Relaxed structures from a DFT study of the reaction S (adatom) + Si (top layer) → S (top layer) + Si (adatom) (an adatom's exchange into the top layer) on clean Si(001)-2×1, strained by −3.0% in its plane

They can include metastable forms and reference structures, such as a clean host or a free molecule. Learned potentials proposed many of the starting structures, and made any amorphous part.

A slab (H32SSi112), relaxed in r2SCAN+rVV10 with the first 64 atoms held:
145
Lattice="14.9135 0 0 0 14.9135 0 0 0 25" pbc="T T F"
H 1.864 0.753 6
H 5.593 0.753 6
H 9.321 0.753 6
H 13.049 0.753 6
H 1.864 2.975 6
H 5.593 2.975 6
H 9.321 2.975 6
H 13.049 2.975 6
H 1.864 4.482 6
H 5.593 4.482 6
H 9.321 4.482 6
H 13.049 4.482 6
H 1.864 6.704 6
H 5.593 6.704 6
H 9.321 6.704 6
H 13.049 6.704 6
H 1.864 8.21 6
H 5.593 8.21 6
H 9.321 8.21 6
H 13.049 8.21 6
H 1.864 10.432 6
H 5.593 10.432 6
H 9.321 10.432 6
H 13.049 10.432 6
H 1.864 11.938 6
H 5.593 11.938 6
H 9.321 11.938 6
H 13.049 11.938 6
H 1.864 14.16 6
H 5.593 14.16 6
H 9.321 14.16 6
H 13.049 14.16 6
Si 1.864 1.864 6.993
Si 5.593 1.864 6.993
Si 9.321 1.864 6.993
Si 13.049 1.864 6.993
Si 1.864 5.593 6.993
Si 5.593 5.593 6.993
Si 9.321 5.593 6.993
Si 13.049 5.593 6.993
Si 1.864 9.321 6.993
Si 5.593 9.321 6.993
Si 9.321 9.321 6.993
Si 13.049 9.321 6.993
Si 1.864 13.049 6.993
Si 5.593 13.049 6.993
Si 9.321 13.049 6.993
Si 13.049 13.049 6.993
Si 0 1.864 8.38
Si 3.728 1.864 8.38
Si 7.457 1.864 8.38
Si 11.185 1.864 8.38
Si 0 5.593 8.38
Si 3.728 5.593 8.38
Si 7.457 5.593 8.38
Si 11.185 5.593 8.38
Si 0 9.321 8.38
Si 3.728 9.321 8.38
Si 7.457 9.321 8.38
Si 11.185 9.321 8.38
Si 0 13.049 8.38
Si 3.728 13.049 8.38
Si 7.457 13.049 8.38
Si 11.185 13.049 8.38
Si 11.281 3.71 9.745
Si 11.242 7.478 9.74
Si 3.752 0.006 9.781
Si 7.393 0.005 9.785
Si 11.163 0.008 9.795
Si 14.837 0.003 9.773
Si -0.001 3.726 9.762
Si 3.781 3.717 9.752
Si 7.443 3.722 9.762
Si 3.742 7.465 9.751
Si 7.401 7.461 9.759
Si 14.865 7.462 9.766
Si 3.785 11.185 9.772
Si 7.44 11.171 9.786
Si 11.21 11.172 9.799
Si 14.882 11.188 9.762
Si 9.38 3.622 11.01
Si 9.336 7.487 11.002
Si 1.831 0.003 11.061
Si 9.26 0.026 11.141
Si 1.899 3.73 11.07
Si 1.851 7.453 11.065
Si 1.874 11.195 11.057
Si 5.601 3.687 11.21
Si 13.102 3.722 11.232
Si 5.556 7.478 11.214
Si 13.038 7.476 11.238
Si 9.316 11.118 11.153
Si 13.065 11.207 11.245
Si 5.571 0.027 11.279
Si 13 0.021 11.253
Si 5.616 11.195 11.256
Si 9.491 5.561 12.188
Si 1.853 1.864 12.43
Si 1.906 5.595 12.44
Si 1.847 9.327 12.409
Si 1.846 13.053 12.428
Si 9.281 13.027 12.45
Si 9.259 1.895 12.563
Si 5.537 5.579 12.559
Si 13.11 5.598 12.631
Si 9.27 9.2 12.567
Si 5.626 1.891 12.743
Si 13.022 1.884 12.695
Si 5.561 9.321 12.68
Si 13.057 9.345 12.674
Si 5.578 13.06 12.688
Si 13.031 13.07 12.682
Si 7.638 5.544 13.483
Si 11.142 5.472 13.86
Si 0.074 1.755 13.978
Si 3.633 1.987 13.976
Si 11.097 2.088 14.042
Si 3.686 5.468 14.004
Si 0.116 5.711 13.968
Si 0.091 9.209 13.975
Si 3.608 9.449 13.963
Si 11.146 9.504 14.046
Si 3.621 12.936 13.978
Si 11.063 13.026 13.967
Si 0.07 13.178 13.985
Si 7.512 13.197 14.014
Si 7.426 9.186 14.113
Si 7.524 1.969 14.174
Si 2.725 0.009 14.725
Si 10.186 0.109 14.748
Si 1 3.727 14.723
Si 2.75 7.449 14.712
Si 10.376 7.462 14.675
Si 0.984 11.197 14.721
Si 8.39 11.201 14.779
Si 8.277 4.067 15.138
Si 8.074 7.113 15.096
Si 0.522 0.011 15.516
Si 7.99 0.059 15.515
Si 3.202 3.72 15.526
Si 10.657 3.869 15.533
Si 0.546 7.456 15.507
Si 3.185 11.188 15.517
Si 10.605 11.272 15.489
S 7.585 5.653 16.654

A slab (H32SSi112), relaxed in r2SCAN+rVV10 with the first 64 atoms held:
145
Lattice="14.9135 0 0 0 14.9135 0 0 0 25" pbc="T T F"
H 1.864 0.753 6
H 5.593 0.753 6
H 9.321 0.753 6
H 13.049 0.753 6
H 1.864 2.975 6
H 5.593 2.975 6
H 9.321 2.975 6
H 13.049 2.975 6
H 1.864 4.482 6
H 5.593 4.482 6
H 9.321 4.482 6
H 13.049 4.482 6
H 1.864 6.704 6
H 5.593 6.704 6
H 9.321 6.704 6
H 13.049 6.704 6
H 1.864 8.21 6
H 5.593 8.21 6
H 9.321 8.21 6
H 13.049 8.21 6
H 1.864 10.432 6
H 5.593 10.432 6
H 9.321 10.432 6
H 13.049 10.432 6
H 1.864 11.938 6
H 5.593 11.938 6
H 9.321 11.938 6
H 13.049 11.938 6
H 1.864 14.16 6
H 5.593 14.16 6
H 9.321 14.16 6
H 13.049 14.16 6
Si 1.864 1.864 6.993
Si 5.593 1.864 6.993
Si 9.321 1.864 6.993
Si 13.049 1.864 6.993
Si 1.864 5.593 6.993
Si 5.593 5.593 6.993
Si 9.321 5.593 6.993
Si 13.049 5.593 6.993
Si 1.864 9.321 6.993
Si 5.593 9.321 6.993
Si 9.321 9.321 6.993
Si 13.049 9.321 6.993
Si 1.864 13.049 6.993
Si 5.593 13.049 6.993
Si 9.321 13.049 6.993
Si 13.049 13.049 6.993
Si 0 1.864 8.38
Si 3.728 1.864 8.38
Si 7.457 1.864 8.38
Si 11.185 1.864 8.38
Si 0 5.593 8.38
Si 3.728 5.593 8.38
Si 7.457 5.593 8.38
Si 11.185 5.593 8.38
Si 0 9.321 8.38
Si 3.728 9.321 8.38
Si 7.457 9.321 8.38
Si 11.185 9.321 8.38
Si 0 13.049 8.38
Si 3.728 13.049 8.38
Si 7.457 13.049 8.38
Si 11.185 13.049 8.38
Si 11.241 3.707 9.74
Si 11.281 7.474 9.745
Si 3.786 0 9.772
Si 7.441 0.015 9.787
Si 11.21 0.013 9.798
Si 3.742 3.72 9.751
Si 7.401 3.724 9.759
Si 14.865 3.724 9.766
Si -0.001 7.459 9.762
Si 3.781 7.468 9.751
Si 7.443 7.464 9.762
Si 3.752 11.18 9.781
Si 7.393 11.181 9.785
Si 11.164 11.176 9.795
Si 14.837 11.182 9.773
Si 14.882 14.911 9.762
Si 9.335 3.698 11.003
Si 9.381 7.563 11.01
Si 1.851 3.733 11.065
Si 1.898 7.455 11.07
Si 1.832 11.182 11.062
Si 9.26 11.157 11.14
Si 1.874 14.904 11.057
Si 9.317 0.067 11.153
Si 5.555 3.708 11.214
Si 13.037 3.71 11.239
Si 5.601 7.498 11.211
Si 13.103 7.463 11.232
Si 13.066 14.892 11.245
Si 5.57 11.158 11.279
Si 13 11.164 11.254
Si 5.617 14.904 11.256
Si 9.49 5.625 12.188
Si 1.847 1.858 12.41
Si 1.905 5.591 12.44
Si 1.853 9.322 12.43
Si 1.847 13.045 12.428
Si 9.281 13.071 12.449
Si 9.27 1.985 12.568
Si 5.535 5.607 12.561
Si 13.11 5.587 12.632
Si 9.259 9.29 12.564
Si 13.057 1.84 12.673
Si 5.561 1.865 12.68
Si 5.626 9.294 12.742
Si 13.022 9.301 12.695
Si 5.578 13.039 12.689
Si 13.032 13.029 12.683
Si 7.637 5.64 13.483
Si 11.142 5.715 13.86
Si 3.608 1.74 13.962
Si 11.147 1.682 14.046
Si 0.091 1.973 13.975
Si 0.116 5.47 13.969
Si 3.684 5.721 14.005
Si 11.098 9.098 14.044
Si 3.633 9.202 13.976
Si 0.074 9.427 13.977
Si 0.071 12.917 13.985
Si 7.513 12.9 14.013
Si 11.063 13.073 13.966
Si 3.621 13.166 13.979
Si 7.426 1.997 14.114
Si 7.523 9.215 14.174
Si 2.749 3.74 14.713
Si 10.376 3.724 14.673
Si 1 7.455 14.724
Si 10.185 11.077 14.747
Si 2.726 11.18 14.725
Si 0.983 14.898 14.721
Si 8.389 14.896 14.779
Si 8.075 4.071 15.096
Si 8.277 7.116 15.138
Si 3.185 0.001 15.517
Si 0.545 3.725 15.508
Si 10.656 7.318 15.535
Si 3.201 7.469 15.527
Si 7.99 11.124 15.514
Si 0.522 11.17 15.516
Si 10.605 14.828 15.488
S 7.587 5.529 16.655

A slab (H32SSi112), relaxed in r2SCAN+rVV10 with the first 64 atoms held:
145
Lattice="14.9135 0 0 0 14.9135 0 0 0 25" pbc="T T F"
H 1.864 0.753 6
H 5.593 0.753 6
H 9.321 0.753 6
H 13.049 0.753 6
H 1.864 2.975 6
H 5.593 2.975 6
H 9.321 2.975 6
H 13.049 2.975 6
H 1.864 4.482 6
H 5.593 4.482 6
H 9.321 4.482 6
H 13.049 4.482 6
H 1.864 6.704 6
H 5.593 6.704 6
H 9.321 6.704 6
H 13.049 6.704 6
H 1.864 8.21 6
H 5.593 8.21 6
H 9.321 8.21 6
H 13.049 8.21 6
H 1.864 10.432 6
H 5.593 10.432 6
H 9.321 10.432 6
H 13.049 10.432 6
H 1.864 11.938 6
H 5.593 11.938 6
H 9.321 11.938 6
H 13.049 11.938 6
H 1.864 14.16 6
H 5.593 14.16 6
H 9.321 14.16 6
H 13.049 14.16 6
Si 1.864 1.864 6.993
Si 5.593 1.864 6.993
Si 9.321 1.864 6.993
Si 13.049 1.864 6.993
Si 1.864 5.593 6.993
Si 5.593 5.593 6.993
Si 9.321 5.593 6.993
Si 13.049 5.593 6.993
Si 1.864 9.321 6.993
Si 5.593 9.321 6.993
Si 9.321 9.321 6.993
Si 13.049 9.321 6.993
Si 1.864 13.049 6.993
Si 5.593 13.049 6.993
Si 9.321 13.049 6.993
Si 13.049 13.049 6.993
Si 0 1.864 8.38
Si 3.728 1.864 8.38
Si 7.457 1.864 8.38
Si 11.185 1.864 8.38
Si 0 5.593 8.38
Si 3.728 5.593 8.38
Si 7.457 5.593 8.38
Si 11.185 5.593 8.38
Si 0 9.321 8.38
Si 3.728 9.321 8.38
Si 7.457 9.321 8.38
Si 11.185 9.321 8.38
Si 0 13.049 8.38
Si 3.728 13.049 8.38
Si 7.457 13.049 8.38
Si 11.185 13.049 8.38
Si 14.864 11.2 9.746
Si 11.195 0 9.763
Si 3.791 3.731 9.777
Si 7.464 3.723 9.757
Si 11.267 3.729 9.768
Si 0.032 3.75 9.796
Si 14.861 7.445 9.78
Si 3.75 7.452 9.768
Si 7.394 7.451 9.772
Si 11.204 7.457 9.766
Si 3.781 11.186 9.768
Si 7.427 11.183 9.764
Si 11.229 11.186 9.767
Si 3.742 14.911 9.765
Si 7.39 14.908 9.767
Si 14.838 14.91 9.762
Si 1.826 0.033 11.048
Si 1.852 11.271 11.022
Si 9.291 0 11.063
Si 9.364 3.722 11.064
Si 1.856 7.472 11.084
Si 9.298 7.457 11.066
Si 9.328 11.173 11.066
Si 13.007 0.003 11.24
Si 5.646 3.675 11.215
Si 13.102 3.737 11.244
Si 1.938 3.848 11.151
Si 13.02 7.456 11.245
Si 5.614 11.15 11.245
Si 13.06 11.198 11.234
Si 5.558 14.874 11.242
Si 5.561 7.419 11.251
Si 1.796 9.403 12.321
Si 1.841 1.907 12.386
Si 9.316 1.86 12.434
Si 9.343 5.589 12.421
Si 9.293 9.315 12.444
Si 9.308 13.044 12.416
Si 1.851 13.099 12.449
Si 5.629 5.516 12.645
Si 1.949 5.72 12.625
Si 5.601 1.82 12.662
Si 13.037 1.868 12.664
Si 13.074 5.595 12.684
Si 5.579 9.281 12.676
Si 13.023 9.336 12.651
Si 5.576 13.008 12.68
Si 13.035 13.056 12.672
Si 3.54 9.436 13.811
Si 0.078 1.768 13.944
Si 3.611 1.84 13.893
Si 0.069 9.24 13.918
Si 7.537 1.711 13.99
Si 11.097 1.984 13.983
Si 11.117 5.475 13.974
Si 7.566 5.675 13.962
Si 0.078 5.76 14.049
Si 7.515 9.161 14.009
Si 11.089 9.448 13.975
Si 3.639 12.831 14.011
Si 11.081 12.932 13.967
Si 7.537 13.132 13.966
Si 0.059 13.199 13.995
Si 3.83 5.288 14.154
Si 10.186 0.001 14.718
Si 0.976 3.737 14.709
Si 8.455 3.692 14.718
Si 10.209 7.457 14.713
Si 8.434 11.147 14.721
Si 0.981 11.213 14.695
Si 2.703 14.8 14.688
Si 2.692 7.588 14.884
Si 0.515 0.037 15.516
Si 3.157 3.494 15.508
Si 10.657 3.731 15.515
Si 8.005 7.41 15.519
Si 3.174 11.07 15.508
Si 10.639 11.189 15.512
Si 7.984 14.874 15.514
Si 0.442 7.552 15.556
S 4.319 6.636 15.832

A slab (H32SSi112), relaxed in r2SCAN+rVV10 with the first 64 atoms held:
145
Lattice="14.9135 0 0 0 14.9135 0 0 0 25" pbc="T T F"
H 1.864 0.753 6
H 5.593 0.753 6
H 9.321 0.753 6
H 13.049 0.753 6
H 1.864 2.975 6
H 5.593 2.975 6
H 9.321 2.975 6
H 13.049 2.975 6
H 1.864 4.482 6
H 5.593 4.482 6
H 9.321 4.482 6
H 13.049 4.482 6
H 1.864 6.704 6
H 5.593 6.704 6
H 9.321 6.704 6
H 13.049 6.704 6
H 1.864 8.21 6
H 5.593 8.21 6
H 9.321 8.21 6
H 13.049 8.21 6
H 1.864 10.432 6
H 5.593 10.432 6
H 9.321 10.432 6
H 13.049 10.432 6
H 1.864 11.938 6
H 5.593 11.938 6
H 9.321 11.938 6
H 13.049 11.938 6
H 1.864 14.16 6
H 5.593 14.16 6
H 9.321 14.16 6
H 13.049 14.16 6
Si 1.864 1.864 6.993
Si 5.593 1.864 6.993
Si 9.321 1.864 6.993
Si 13.049 1.864 6.993
Si 1.864 5.593 6.993
Si 5.593 5.593 6.993
Si 9.321 5.593 6.993
Si 13.049 5.593 6.993
Si 1.864 9.321 6.993
Si 5.593 9.321 6.993
Si 9.321 9.321 6.993
Si 13.049 9.321 6.993
Si 1.864 13.049 6.993
Si 5.593 13.049 6.993
Si 9.321 13.049 6.993
Si 13.049 13.049 6.993
Si 0 1.864 8.38
Si 3.728 1.864 8.38
Si 7.457 1.864 8.38
Si 11.185 1.864 8.38
Si 0 5.593 8.38
Si 3.728 5.593 8.38
Si 7.457 5.593 8.38
Si 11.185 5.593 8.38
Si 0 9.321 8.38
Si 3.728 9.321 8.38
Si 7.457 9.321 8.38
Si 11.185 9.321 8.38
Si 0 13.049 8.38
Si 3.728 13.049 8.38
Si 7.457 13.049 8.38
Si 11.185 13.049 8.38
Si 3.742 0.002 9.761
Si 14.856 0.004 9.763
Si 3.794 3.728 9.769
Si 7.444 3.729 9.77
Si 11.253 3.728 9.769
Si 14.897 3.728 9.767
Si 3.742 7.454 9.761
Si 7.402 7.459 9.775
Si 11.199 7.46 9.773
Si 14.856 7.453 9.763
Si 3.785 11.185 9.768
Si 7.43 11.185 9.762
Si 11.244 11.185 9.769
Si 14.894 11.185 9.762
Si 7.402 14.912 9.776
Si 11.198 14.91 9.773
Si 1.841 0.001 11.064
Si 1.89 3.729 11.063
Si 9.354 3.729 11.068
Si 1.841 7.455 11.063
Si 9.297 7.469 11.091
Si 1.882 11.185 11.063
Si 9.334 11.186 11.055
Si 9.297 14.9 11.092
Si 5.556 0.009 11.235
Si 13.028 0.011 11.233
Si 5.626 3.728 11.247
Si 13.083 3.728 11.249
Si 5.557 7.448 11.235
Si 13.028 7.446 11.233
Si 5.615 11.185 11.243
Si 13.08 11.185 11.24
Si 1.867 1.865 12.427
Si 9.332 1.864 12.44
Si 1.867 5.592 12.427
Si 9.332 5.592 12.441
Si 1.858 9.321 12.425
Si 1.858 13.05 12.426
Si 9.312 9.354 12.453
Si 9.313 13.016 12.455
Si 13.073 9.307 12.649
Si 13.072 13.063 12.649
Si 5.592 1.865 12.678
Si 13.054 1.865 12.68
Si 5.592 5.592 12.678
Si 13.054 5.592 12.68
Si 5.562 9.309 12.658
Si 5.561 13.061 12.657
Si 11.137 9.395 13.948
Si 0.094 1.745 13.98
Si 7.547 1.754 13.979
Si 3.641 1.984 13.981
Si 11.11 1.991 13.997
Si 3.641 5.475 13.981
Si 11.111 5.467 13.998
Si 0.093 5.71 13.979
Si 7.546 5.702 13.98
Si 0.088 9.196 13.978
Si 7.494 9.183 13.968
Si 3.627 9.44 13.976
Si 3.627 12.934 13.976
Si 11.137 12.976 13.95
Si 0.087 13.172 13.978
Si 7.493 13.187 13.97
Si 2.73 0.004 14.722
Si 10.196 0.014 14.719
Si 0.996 3.727 14.724
Si 8.458 3.728 14.73
Si 10.196 7.444 14.72
Si 2.73 7.456 14.722
Si 0.977 11.184 14.724
Si 8.289 11.185 14.717
Si 10.574 11.184 15.387
Si 0.529 0.001 15.52
Si 7.994 0.003 15.507
Si 3.199 3.73 15.518
Si 10.659 3.729 15.534
Si 0.529 7.454 15.52
Si 7.994 7.454 15.507
Si 3.185 11.187 15.513
S 11.021 11.18 17.333

A slab (H32SSi112), relaxed in r2SCAN+rVV10 with the first 64 atoms held:
145
Lattice="14.9135 0 0 0 14.9135 0 0 0 25" pbc="T T F"
H 1.864 0.753 6
H 5.593 0.753 6
H 9.321 0.753 6
H 13.049 0.753 6
H 1.864 2.975 6
H 5.593 2.975 6
H 9.321 2.975 6
H 13.049 2.975 6
H 1.864 4.482 6
H 5.593 4.482 6
H 9.321 4.482 6
H 13.049 4.482 6
H 1.864 6.704 6
H 5.593 6.704 6
H 9.321 6.704 6
H 13.049 6.704 6
H 1.864 8.21 6
H 5.593 8.21 6
H 9.321 8.21 6
H 13.049 8.21 6
H 1.864 10.432 6
H 5.593 10.432 6
H 9.321 10.432 6
H 13.049 10.432 6
H 1.864 11.938 6
H 5.593 11.938 6
H 9.321 11.938 6
H 13.049 11.938 6
H 1.864 14.16 6
H 5.593 14.16 6
H 9.321 14.16 6
H 13.049 14.16 6
Si 1.864 1.864 6.993
Si 5.593 1.864 6.993
Si 9.321 1.864 6.993
Si 13.049 1.864 6.993
Si 1.864 5.593 6.993
Si 5.593 5.593 6.993
Si 9.321 5.593 6.993
Si 13.049 5.593 6.993
Si 1.864 9.321 6.993
Si 5.593 9.321 6.993
Si 9.321 9.321 6.993
Si 13.049 9.321 6.993
Si 1.864 13.049 6.993
Si 5.593 13.049 6.993
Si 9.321 13.049 6.993
Si 13.049 13.049 6.993
Si 0 1.864 8.38
Si 3.728 1.864 8.38
Si 7.457 1.864 8.38
Si 11.185 1.864 8.38
Si 0 5.593 8.38
Si 3.728 5.593 8.38
Si 7.457 5.593 8.38
Si 11.185 5.593 8.38
Si 0 9.321 8.38
Si 3.728 9.321 8.38
Si 7.457 9.321 8.38
Si 11.185 9.321 8.38
Si 0 13.049 8.38
Si 3.728 13.049 8.38
Si 7.457 13.049 8.38
Si 11.185 13.049 8.38
Si 11.235 14.899 9.746
Si 3.758 0.002 9.764
Si 7.404 -0.001 9.768
Si 14.869 -0.001 9.767
Si 3.791 3.734 9.772
Si 7.435 3.733 9.768
Si 11.237 3.74 9.78
Si 14.895 3.729 9.766
Si 11.153 7.435 9.796
Si 3.721 7.463 9.757
Si 7.394 7.454 9.777
Si 14.832 7.456 9.768
Si 3.795 11.191 9.767
Si 7.444 11.187 9.765
Si 11.261 11.188 9.762
Si 14.904 11.185 9.763
Si 9.359 11.151 11.048
Si 9.334 14.827 11.021
Si 1.857 0.012 11.066
Si 1.887 3.727 11.066
Si 9.329 3.713 11.084
Si 1.821 7.464 11.064
Si 1.894 11.185 11.063
Si 5.572 0.035 11.245
Si 13.078 3.73 11.245
Si 9.247 7.337 11.151
Si 12.996 7.448 11.244
Si 5.539 7.51 11.215
Si 5.627 11.225 11.242
Si 13.091 11.182 11.24
Si 13.038 14.901 11.234
Si 5.624 3.767 11.251
Si 9.389 1.782 12.321
Si 1.892 1.87 12.445
Si 1.842 5.596 12.42
Si 1.868 9.325 12.434
Si 9.344 9.277 12.387
Si 9.334 12.999 12.449
Si 1.877 13.054 12.416
Si 9.236 5.465 12.625
Si 5.556 5.67 12.645
Si 13.075 1.85 12.651
Si 5.606 1.904 12.676
Si 13.025 5.59 12.684
Si 13.061 9.317 12.664
Si 5.584 9.365 12.662
Si 13.063 13.043 12.671
Si 5.609 13.091 12.68
Si 7.646 1.749 13.812
Si 11.117 1.946 13.918
Si 7.574 9.346 13.894
Si 11.107 9.419 13.944
Si 0.096 1.737 13.975
Si 3.671 2.025 14.01
Si 11.106 5.426 14.048
Si 3.619 5.511 13.961
Si 0.068 5.709 13.974
Si 0.088 9.2 13.984
Si 3.648 9.475 13.99
Si 11.126 12.9 13.994
Si 3.648 12.968 13.966
Si 0.104 13.166 13.966
Si 7.546 13.268 14.01
Si 7.355 5.897 14.154
Si 2.75 0.039 14.72
Si 0.975 3.728 14.713
Si 10.209 7.449 14.709
Si 2.729 7.494 14.718
Si 0.999 11.184 14.717
Si 8.482 11.299 14.689
Si 10.204 14.887 14.695
Si 8.493 3.597 14.884
Si 8.011 0.114 15.508
Si 3.179 3.777 15.518
Si 0.528 7.453 15.515
Si 8.028 7.691 15.509
Si 10.67 11.149 15.516
Si 3.201 11.226 15.514
Si 0.546 14.909 15.512
Si 10.743 3.634 15.556
S 6.866 4.549 15.831

A slab (H32SSi112), relaxed in r2SCAN+rVV10 with the first 64 atoms held:
145
Lattice="14.9135 0 0 0 14.9135 0 0 0 25" pbc="T T F"
H 1.864 0.753 6
H 5.593 0.753 6
H 9.321 0.753 6
H 13.049 0.753 6
H 1.864 2.975 6
H 5.593 2.975 6
H 9.321 2.975 6
H 13.049 2.975 6
H 1.864 4.482 6
H 5.593 4.482 6
H 9.321 4.482 6
H 13.049 4.482 6
H 1.864 6.704 6
H 5.593 6.704 6
H 9.321 6.704 6
H 13.049 6.704 6
H 1.864 8.21 6
H 5.593 8.21 6
H 9.321 8.21 6
H 13.049 8.21 6
H 1.864 10.432 6
H 5.593 10.432 6
H 9.321 10.432 6
H 13.049 10.432 6
H 1.864 11.938 6
H 5.593 11.938 6
H 9.321 11.938 6
H 13.049 11.938 6
H 1.864 14.16 6
H 5.593 14.16 6
H 9.321 14.16 6
H 13.049 14.16 6
Si 1.864 1.864 6.993
Si 5.593 1.864 6.993
Si 9.321 1.864 6.993
Si 13.049 1.864 6.993
Si 1.864 5.593 6.993
Si 5.593 5.593 6.993
Si 9.321 5.593 6.993
Si 13.049 5.593 6.993
Si 1.864 9.321 6.993
Si 5.593 9.321 6.993
Si 9.321 9.321 6.993
Si 13.049 9.321 6.993
Si 1.864 13.049 6.993
Si 5.593 13.049 6.993
Si 9.321 13.049 6.993
Si 13.049 13.049 6.993
Si 0 1.864 8.38
Si 3.728 1.864 8.38
Si 7.457 1.864 8.38
Si 11.185 1.864 8.38
Si 0 5.593 8.38
Si 3.728 5.593 8.38
Si 7.457 5.593 8.38
Si 11.185 5.593 8.38
Si 0 9.321 8.38
Si 3.728 9.321 8.38
Si 7.457 9.321 8.38
Si 11.185 9.321 8.38
Si 0 13.049 8.38
Si 3.728 13.049 8.38
Si 7.457 13.049 8.38
Si 11.185 13.049 8.38
Si 7.45 0 9.764
Si 11.264 0.002 9.762
Si 14.906 0.002 9.763
Si 3.748 3.724 9.769
Si 7.394 3.73 9.772
Si 11.195 3.734 9.773
Si 14.851 3.729 9.767
Si 3.761 7.445 9.757
Si 7.44 7.457 9.77
Si 11.207 7.466 9.795
Si 14.868 7.459 9.769
Si 3.742 11.185 9.761
Si 7.41 11.184 9.763
Si 11.226 11.186 9.762
Si 14.858 11.184 9.767
Si 3.799 14.909 9.768
Si 9.361 0.045 11.05
Si 9.316 11.243 11.048
Si 1.899 0.001 11.062
Si 1.84 3.724 11.063
Si 9.287 3.783 11.08
Si 1.865 7.457 11.06
Si 9.304 7.537 11.135
Si 1.845 11.183 11.07
Si 13.095 0.002 11.241
Si 13.021 3.734 11.244
Si 5.598 7.391 11.205
Si 5.57 11.162 11.218
Si 5.635 14.882 11.242
Si 5.565 3.691 11.252
Si 13.052 7.472 11.26
Si 13.04 11.185 11.251
Si 1.875 1.862 12.432
Si 9.337 1.902 12.416
Si 1.856 5.593 12.417
Si 1.859 9.315 12.433
Si 1.892 13.052 12.427
Si 9.433 13.102 12.403
Si 9.307 5.64 12.484
Si 9.395 9.456 12.487
Si 5.519 9.264 12.587
Si 5.605 1.818 12.682
Si 13.062 1.869 12.667
Si 5.594 5.55 12.684
Si 13.044 5.595 12.677
Si 13.026 9.332 12.703
Si 5.605 13.002 12.666
Si 13.073 13.058 12.668
Si 7.476 9.07 13.822
Si 7.61 12.907 13.893
Si 3.654 1.719 13.988
Si 11.111 1.768 13.963
Si 7.576 1.855 13.962
Si 0.095 1.975 13.979
Si 7.506 5.302 14.049
Si 0.085 5.473 13.975
Si 3.63 5.688 13.964
Si 11.113 5.73 14.015
Si 3.639 9.165 13.985
Si 0.082 9.438 13.983
Si 0.11 12.927 13.969
Si 3.665 13.146 13.98
Si 11.142 13.064 13.983
Si 11.097 9.367 14.056
Si 2.738 3.702 14.716
Si 10.2 3.737 14.726
Si 8.566 7.211 14.674
Si 0.989 7.454 14.722
Si 2.76 11.162 14.717
Si 8.59 14.826 14.698
Si 1.005 14.906 14.721
Si 8.735 11.199 15.024
Si 8.004 3.566 15.541
Si 0.537 3.724 15.51
Si 3.196 7.422 15.521
Si 10.718 7.514 15.525
Si 0.559 11.183 15.51
Si 10.971 11.264 15.505
Si 3.21 14.89 15.522
Si 10.769 14.888 15.471
S 7.356 9.824 15.88
